Relaxed structures from a DFT study of these cases:
- rutile TiO2 with 1 Zn for Ti and 1 O vacancy in 8 formula units; lowest arrangement found, stress-free
- anatase TiO2 with 1 Zn for Ti and 1 O vacancy in 8 formula units; lowest arrangement found, stress-free
- α-PbO2-type TiO2 with 1 Zn for Ti and 1 O vacancy in 8 formula units; lowest arrangement found, stress-free
- brookite TiO2 with 1 Zn for Ti and 1 O vacancy in 8 formula units; lowest arrangement found, stress-free

They can include metastable forms, forms that only their symmetry keeps from distorting, and reference structures, such as a clean host or a free molecule. Many lattices were held, and may come from another functional. Learned potentials proposed many of the starting structures, and made any amorphous part.

A crystal, started in the rutile structure (Ti7ZnO15), loosely relaxed in PBEsol with the lattice free:
{"group": "Imm2", "cell": {"a": 6.394, "b": 11.951, "c": 6.634}, "sites": [["O", "2a", 0, 0, 0.1939], ["O", "2a", 0, 0, 0.8071], ["O", "2b", 0, 0.5, 0.85], ["O", "4d", 0, 0.2471, 0.7934], ["O", "4d", 0, 0.2502, 0.1879], ["O", "8e", 0.1978, 0.1231, 0.5028], ["O", "8e", 0.2005, 0.3693, 0.4952], ["Ti", "2a", 0, 0, 0.5175], ["Ti", "4d", 0, 0.1188, 0.0072], ["Ti", "4d", 0, 0.2547, 0.4766], ["Ti", "4d", 0, 0.3574, 0.9678], ["Zn", "2b", 0, 0.5, 0.5512]]}

A crystal, started in the rutile structure (Ti7ZnO15), relaxed in PBEsol with the lattice free:
{"group": "Cm", "cell": {"a": 13.593, "b": 6.421, "c": 6.634, "beta": 119.21}, "sites": [["O", "2a", 0.0037, 0, 0.6742], ["O", "2a", 0.2344, 0.5, 0.4482], ["O", "2a", 0.2381, 0.5, 0.0354], ["O", "2a", 0.2515, 0, 0.5622], ["O", "2a", 0.2546, 0, 0.9585], ["O", "2a", 0.4976, 0, 0.1935], ["O", "2a", 0.4979, 0, 0.7994], ["O", "4b", 0.1185, 0.1921, 0.1231], ["O", "4b", 0.1207, 0.2979, 0.6183], ["O", "4b", 0.3725, 0.1925, 0.371], ["O", "4b", 0.3773, 0.3084, 0.8782], ["Ti", "2a", 0.0008, 0, 0.9398], ["Ti", "2a", 0.1326, 0.5, 0.1434], ["Ti", "2a", 0.1466, 0, 0.6727], ["Ti", "2a", 0.2497, 0.5, 0.7645], ["Ti", "2a", 0.2532, 0, 0.2741], ["Ti", "2a", 0.3897, 0, 0.8829], ["Ti", "2a", 0.4968, 0, 0.4909], ["Zn", "2a", 0.3615, 0.5, 0.3781]]}

A crystal, started in the rutile structure (Ti7ZnO15), relaxed in r2SCAN+rVV10 with the lattice free:
{"group": "Cm", "cell": {"a": 13.616, "b": 6.416, "c": 6.607, "beta": 119.0}, "sites": [["O", "2a", 0.0038, 0, 0.6754], ["O", "2a", 0.2361, 0.5, 0.4483], ["O", "2a", 0.2379, 0.5, 0.0349], ["O", "2a", 0.2523, 0, 0.5627], ["O", "2a", 0.2539, 0, 0.9576], ["O", "2a", 0.498, 0, 0.1942], ["O", "2a", 0.4981, 0, 0.8], ["O", "4b", 0.1186, 0.1919, 0.1249], ["O", "4b", 0.1209, 0.2975, 0.6172], ["O", "4b", 0.3727, 0.1925, 0.3707], ["O", "4b", 0.3774, 0.3082, 0.8798], ["Ti", "2a", 0.0002, 0, 0.9412], ["Ti", "2a", 0.1325, 0.5, 0.1439], ["Ti", "2a", 0.1458, 0, 0.6712], ["Ti", "2a", 0.2486, 0.5, 0.7619], ["Ti", "2a", 0.2527, 0, 0.2732], ["Ti", "2a", 0.3892, 0, 0.8833], ["Ti", "2a", 0.4956, 0, 0.4904], ["Zn", "2a", 0.3627, 0.5, 0.3758]]}

A crystal, started in the rutile structure (Ti7ZnO15), relaxed in LDA with the lattice free:
{"group": "Cm", "cell": {"a": 13.48, "b": 6.364, "c": 6.563, "beta": 119.11}, "sites": [["O", "2a", 0.0031, 0.5, 0.8062], ["O", "2a", 0.0039, 0.5, 0.2022], ["O", "2a", 0.0082, 0, 0.3384], ["O", "2a", 0.2403, 0.5, 0.0261], ["O", "2a", 0.2436, 0.5, 0.4463], ["O", "2a", 0.2569, 0, 0.946], ["O", "2a", 0.2605, 0, 0.5558], ["O", "4b", 0.1238, 0.1923, 0.119], ["O", "4b", 0.1261, 0.2976, 0.6284], ["O", "4b", 0.3777, 0.1934, 0.3789], ["O", "4b", 0.3826, 0.3078, 0.8814], ["Ti", "2a", 0.0014, 0.5, 0.506], ["Ti", "2a", 0.0055, 0, 0.0659], ["Ti", "2a", 0.1374, 0.5, 0.1281], ["Ti", "2a", 0.1513, 0, 0.6255], ["Ti", "2a", 0.2544, 0.5, 0.7422], ["Ti", "2a", 0.2579, 0, 0.2382], ["Ti", "2a", 0.3943, 0, 0.8998], ["Zn", "2a", 0.3664, 0.5, 0.3508]]}

A crystal, started in the columbite structure (15 O, 7 Ti and 1 Zn atoms), relaxed in PBEsol with the lattice free:
23
Lattice="0.1245 0.0294 5 4.4845 5.4072 0.1478 -4.6813 5.5694 -0.0824" pbc="T T T"
O -1.271 2.108 0.381
O -1.121 4.932 0.499
O 3.527 4.78 0.578
Zn 1.989 3.752 1.025
Ti -0.101 0.88 1.14
Ti -2.42 3.74 1.27
Ti 0.143 6.212 1.489
O 1.386 2.071 1.861
O -3.569 4.927 2.061
O 1.03 4.909 2.25
O 1.203 7.59 2.256
O -1.263 3.481 2.911
O -1.105 6.201 2.895
O 3.532 6.129 3.051
Ti -2.519 7.417 3.371
O -1.19 8.747 3.382
Ti -0.087 4.586 3.872
Ti 2.34 7.285 3.868
Ti -0.021 10.002 3.881
O 1.144 3.356 4.385
O -3.495 6.276 4.514
O 1.018 6.205 4.698
O 1.234 8.916 4.796

A crystal, started in the columbite structure (15 O, 7 Ti and 1 Zn atoms), loosely relaxed in r2SCAN+rVV10 with the lattice free:
23
Lattice="0.1083 0.0256 4.9953 4.4932 5.4228 0.1287 -4.652 5.5537 -0.0721" pbc="T T T"
O -1.261 2.112 0.384
O 3.534 4.795 0.542
O -1.11 4.934 0.497
Ti -0.089 0.876 1.137
Zn 2.029 3.756 1.066
Ti -2.398 3.731 1.265
Ti 0.152 6.219 1.487
O 1.366 2.072 1.869
O -3.545 4.918 2.058
O 1.21 7.598 2.241
O 1.037 4.916 2.254
O -1.248 3.461 2.91
O -1.093 6.192 2.906
O 3.529 6.129 3.027
O -1.183 8.768 3.289
Ti -2.499 7.409 3.383
Ti -0.019 10.003 3.849
Ti -0.076 4.571 3.87
Ti 2.335 7.284 3.854
O 1.16 3.357 4.409
O -3.476 6.256 4.515
O 1.028 6.194 4.699
O 1.234 8.906 4.769

A crystal, started in the columbite structure (15 O, 7 Ti and 1 Zn atoms), loosely relaxed in LDA with the lattice free:
23
Lattice="0.1078 0.0234 4.9564 4.4583 5.3665 0.1259 -4.6071 5.4888 -0.0742" pbc="T T T"
O -1.253 2.093 0.386
O 3.499 4.73 0.542
O -1.093 4.884 0.499
Zn 2.007 3.704 1.047
Ti -0.086 0.848 1.137
Ti -2.367 3.675 1.247
Ti 0.155 6.143 1.473
O 1.354 2.049 1.842
O -3.513 4.867 2.033
O 1.043 4.851 2.236
O 1.205 7.515 2.222
O -1.236 3.43 2.883
O -1.071 6.118 2.891
O 3.509 6.062 3.011
Ti -2.477 7.324 3.35
O -1.165 8.663 3.266
Ti -0.072 4.534 3.84
Ti 2.318 7.222 3.827
Ti -0.014 9.906 3.805
O 1.158 3.315 4.367
O -3.449 6.182 4.481
O 1.018 6.134 4.656
O 1.242 8.815 4.719

A crystal, started in the brookite structure (15 O, 7 Ti and 1 Zn atoms), loosely relaxed in PBEsol with the lattice free:
23
Lattice="-0.0499 0.0562 5.2159 -0.0596 5.4944 0.0591 -9.2706 0.1001 0.0884" pbc="T T T"
O -7.139 2.258 0.256
O -6.728 4.911 0.308
Ti -3.331 2.151 0.724
Ti -1.266 4.931 0.787
O -9.233 1.025 0.93
O -4.685 3.555 0.968
O -4.606 0.86 1.689
Ti -8.127 2.44 1.819
O -0.167 3.569 1.839
Ti -5.615 4.775 1.863
O -2.601 2.178 2.432
O -2.242 5.103 2.419
O -6.816 3.562 2.846
O -7.795 1.141 3.094
Ti -3.443 0.663 3.294
Zn -1.477 3.531 3.374
O -4.763 4.717 3.628
O -4.628 2 4.276
Ti -5.842 3.332 4.477
O -0.141 4.648 4.481
Ti -8.064 0.523 4.769
O -2.561 0.679 5.022
O -2.237 3.444 5.205

A crystal, started in the brookite structure (15 O, 7 Ti and 1 Zn atoms), loosely relaxed in PBEsol with the lattice free:
23
Lattice="-0.017 -0.0103 5.1652 -0.0313 5.4822 -0.0109 -9.2224 0.0527 0.0303" pbc="T T T"
O -7.091 2.142 0.174
O -6.821 4.959 0.238
Ti -1.168 4.892 0.568
Zn -3.31 2.205 0.809
O -4.821 3.501 0.812
O -9.15 0.851 0.933
O -0.087 3.516 1.571
O -4.53 0.777 1.798
Ti -8.028 2.269 1.854
Ti -5.782 4.951 1.959
O -2.137 4.719 2.3
O -2.51 2.008 2.608
O -7.108 0.577 2.789
O -6.756 3.305 2.792
Ti -3.228 0.309 3.215
Ti -1.252 3.185 3.269
O -9.117 1.957 3.511
O -4.72 4.574 3.54
O -0.116 4.666 4.151
Ti -8.108 0.659 4.406
Ti -6.025 3.564 4.61
O -2.593 0.554 4.944
O -2.097 3.358 4.899

A crystal, started in the brookite structure (15 O, 7 Ti and 1 Zn atoms), loosely relaxed in PBEsol with the lattice free:
23
Lattice="-0.0943 0.0528 5.1894 -0.1672 5.5702 0.0558 -9.3601 0.2823 0.1688" pbc="T T T"
O -7.402 2.583 0.476
O -6.861 5.195 0.557
Ti -1.246 5.028 0.738
Ti -3.301 2.106 0.754
O -0.112 0.921 1.15
O -4.525 0.839 1.715
O -0.248 3.738 1.745
Ti -8.407 2.579 2.081
Ti -6.293 5.554 2.317
O -2.425 4.854 2.418
O -2.652 2.178 2.54
O -7.226 1.181 2.958
O -7.06 3.851 3.001
Ti -3.355 0.423 3.183
Ti -1.283 3.396 3.453
O -9.426 2.383 3.762
O -5.086 5.13 3.795
O -0.385 4.84 4.344
Zn -8.182 0.962 4.73
Ti -6.353 3.807 4.732
O -2.677 0.729 4.981
O -2.298 3.464 5.095
O -4.87 2.873 5.199

A crystal, started in the brookite structure (15 O, 7 Ti and 1 Zn atoms), relaxed in PBEsol with the lattice free:
23
Lattice="-0.072 -0.01 5.1716 -0.0839 5.4501 -0.0082 -9.2385 0.1425 0.1313" pbc="T T T"
O -7.167 2.368 0.17
O -6.831 5.053 0.183
Ti -3.509 2.308 0.739
O -9.11 0.957 0.869
O -4.751 3.747 0.912
Zn -1.579 5.251 0.891
O -4.564 0.993 1.614
Ti -5.842 4.974 1.828
Ti -7.95 2.085 1.952
O -2.549 2.247 2.392
O -2.306 4.885 2.634
O -6.846 3.521 2.703
O -7.074 0.781 2.781
Ti -3.482 0.703 3.3
O -9.212 2.218 3.307
Ti -1.385 3.407 3.502
O -4.895 4.852 3.534
O -9.254 4.776 3.875
O -4.651 2.145 4.191
Ti -5.959 3.404 4.421
Ti -8.148 0.643 4.508
O -2.66 0.907 4.948
O -2.064 3.485 5.165

A crystal, started in the brookite structure (15 O, 7 Ti and 1 Zn atoms), loosely relaxed in r2SCAN+rVV10 with the lattice free:
23
Lattice="-0.0784 -0.0074 5.1696 -0.0709 5.4465 -0.0052 -9.2309 0.1206 0.1426" pbc="T T T"
O -7.154 2.35 0.176
O -6.817 5.038 0.186
Ti -3.495 2.302 0.745
O -9.104 0.949 0.878
O -4.737 3.738 0.92
Zn -1.552 5.239 0.908
O -4.562 0.987 1.62
Ti -5.83 4.975 1.829
Ti -7.937 2.085 1.953
O -2.538 2.222 2.402
O -2.303 4.861 2.637
O -6.846 3.517 2.708
O -7.066 0.781 2.784
Ti -3.483 0.689 3.313
O -9.202 2.177 3.329
Ti -1.38 3.392 3.508
O -4.881 4.832 3.538
O -9.239 4.746 3.883
O -4.65 2.132 4.2
Ti -5.954 3.398 4.427
Ti -8.169 0.636 4.504
O -2.656 0.896 4.955
O -2.054 3.473 5.174

A crystal, started in the brookite structure (15 O, 7 Ti and 1 Zn atoms), loosely relaxed in LDA with the lattice free:
23
Lattice="-0.0808 -0.0052 5.1287 -0.0767 5.3916 -0.0029 -9.1468 0.1304 0.1472" pbc="T T T"
O -7.1 2.34 0.182
O -6.755 5.004 0.182
Ti -3.465 2.284 0.736
O -9.03 0.932 0.882
O -4.7 3.704 0.916
Zn -1.558 5.184 0.913
O -4.52 0.985 1.608
Ti -5.79 4.929 1.814
Ti -7.872 2.062 1.938
O -2.513 2.213 2.384
O -2.283 4.821 2.63
O -6.794 3.485 2.688
O -7.002 0.77 2.767
Ti -3.454 0.697 3.285
O -9.117 2.153 3.322
Ti -1.372 3.355 3.49
O -4.849 4.796 3.521
O -9.154 4.7 3.848
O -4.606 2.121 4.163
Ti -5.907 3.384 4.392
Ti -8.103 0.657 4.466
O -2.63 0.892 4.921
O -2.039 3.451 5.149
